Relaxed structures: P63/mmc Hf(0001) on P-4m2 Si3Ge(112) [diamond structure (110)]

10 cells of Hf(0001) on 2 of Si3Ge(112), with [1-100] along [1-10]; the film is strained by −0.8% and −2.5% in the plane and +0.6% along its normal. The learned potential PET-MAD placed the film on the substrate, for up to three pairs of terminations. DFT then relaxed up to 6 Å on each side of the interface, with the rest of the substrate held and the rest of the film rigid, and the same atoms of each slab alone.

The strained slab of P63/mmc Hf(0001) alone (Hf50), relaxed in r2SCAN+rVV10:
50
Lattice="5.4703 0 0 0 15.5087 0 0 0 23.04" pbc="T T F"
Hf 4.792 0.782 6.543
Hf 2.057 2.334 6.544
Hf 4.792 3.884 6.543
Hf 2.056 5.435 6.543
Hf 4.792 6.986 6.543
Hf 2.057 8.537 6.543
Hf 4.792 10.088 6.543
Hf 2.057 11.639 6.543
Hf 4.792 13.189 6.543
Hf 2.057 14.74 6.543
Hf 1.116 0.783 8.929
Hf 3.851 2.334 8.929
Hf 1.116 3.885 8.929
Hf 3.851 5.436 8.928
Hf 1.116 6.987 8.929
Hf 3.851 8.538 8.929
Hf 1.116 10.089 8.929
Hf 3.851 11.639 8.929
Hf 1.116 13.19 8.929
Hf 3.851 14.741 8.929
Hf 4.81 0.785 11.521
Hf 2.075 2.336 11.521
Hf 4.81 3.887 11.521
Hf 2.075 5.438 11.521
Hf 4.81 6.989 11.521
Hf 2.075 8.54 11.521
Hf 4.81 10.09 11.521
Hf 2.075 11.641 11.521
Hf 4.81 13.192 11.521
Hf 2.075 14.743 11.521
Hf 1.127 0.781 14.09
Hf 3.862 2.332 14.09
Hf 1.127 3.883 14.09
Hf 3.862 5.433 14.09
Hf 1.127 6.984 14.09
Hf 3.862 8.535 14.09
Hf 1.127 10.086 14.09
Hf 3.862 11.637 14.09
Hf 1.127 13.188 14.09
Hf 3.862 14.739 14.09
Hf 4.799 0.78 16.535
Hf 2.063 2.331 16.535
Hf 4.799 3.882 16.535
Hf 2.063 5.433 16.535
Hf 4.799 6.983 16.535
Hf 2.063 8.534 16.535
Hf 4.799 10.085 16.535
Hf 2.063 11.636 16.535
Hf 4.799 13.187 16.535
Hf 2.063 14.738 16.535
